Relaxed structures: Fm-3m Li2Te(110) on F-43m YPtSb(110)

1 cell of Li2Te(110) on 1 of YPtSb(110), with [1-10] along [1-10]; the film is strained by +1.3% and +1.3% in the plane and −0.5% along its normal. The learned potential PET-MAD placed the film on the substrate, for up to three pairs of terminations. DFT then relaxed up to 6 Å on each side of the interface, with the rest of the substrate held and the rest of the film rigid, and the same atoms of each slab alone.

The interface (16 Li, 10 Pt, 10 Sb, 8 Te and 10 Y atoms), relaxed in r2SCAN+rVV10:
54
Lattice="4.6425 0 0 0 6.5655 0 0 0 53.76" pbc="T T F"
Sb 2.32 6.561 7.293
Y 2.323 3.272 7.394
Pt 0.002 4.957 7.589
Y 0 0.022 9.718
Pt 2.319 1.679 9.698
Sb 4.642 3.266 9.723
Sb 2.321 0 12.035
Y 2.321 3.283 12.035
Pt 0 4.924 12.035
Y 0 0 14.357
Pt 2.321 1.641 14.357
Sb 0 3.283 14.357
Sb 2.321 0 16.678
Y 2.321 3.283 16.678
Pt 0 4.924 16.678
Y 0 0 18.999
Pt 2.321 1.641 18.999
Sb 0 3.283 18.999
Sb 2.321 0 21.32
Y 2.321 3.283 21.32
Pt 0 4.924 21.32
Y 0 0 23.642
Pt 2.321 1.641 23.642
Sb 0 3.283 23.642
Y 2.322 3.289 25.961
Pt 0 4.966 25.968
Sb 2.322 6.546 25.955
Pt 2.322 1.646 28.113
Sb 0.001 3.281 28.335
Y 0.001 6.541 28.301
Li 2.325 3.413 30.054
Te 2.321 6.387 30.57
Li 0.001 4.874 30.903
Li 2.315 1.464 32.835
Te 4.637 3.141 32.899
Li 2.317 4.759 33.026
Li 4.635 1.534 35.187
Li 4.638 4.829 35.189
Te 2.315 6.465 35.188
Li 2.316 1.546 37.47
Te 4.636 3.182 37.469
Li 2.314 4.817 37.468
Li 4.635 1.534 39.748
Te 2.315 6.465 39.749
Li 4.638 4.829 39.75
Li 2.316 1.546 42.031
Te 4.636 3.182 42.03
Li 2.314 4.817 42.029
Li 4.635 1.553 44.303
Li 4.64 4.809 44.303
Te 2.318 6.464 44.327
Li 2.324 1.758 46.381
Li 2.322 4.602 46.379
Te 0.002 3.181 46.545

The strained slab of Fm-3m Li2Te(110) alone (16 Li and 8 Te atoms), relaxed in r2SCAN+rVV10:
24
Lattice="4.6425 0 0 0 6.5655 0 0 0 30.24" pbc="T T F"
Te 2.321 6.455 7.183
Li 4.641 1.314 7.355
Li 0.001 5.036 7.364
Li 2.312 1.514 9.425
Te 4.637 3.171 9.404
Li 2.312 4.819 9.427
Li 4.632 1.524 11.699
Li 4.634 4.818 11.701
Te 2.312 6.454 11.7
Li 2.313 1.536 13.982
Te 4.633 3.171 13.981
Li 2.31 4.807 13.98
Li 4.632 1.524 16.261
Li 4.634 4.818 16.262
Te 2.312 6.454 16.262
Li 2.313 1.536 18.543
Te 4.633 3.171 18.542
Li 2.31 4.807 18.541
Li 4.631 1.542 20.815
Li 4.636 4.799 20.816
Te 2.315 6.454 20.839
Li 2.321 1.748 22.893
Li 2.319 4.591 22.891
Te 4.641 3.171 23.057
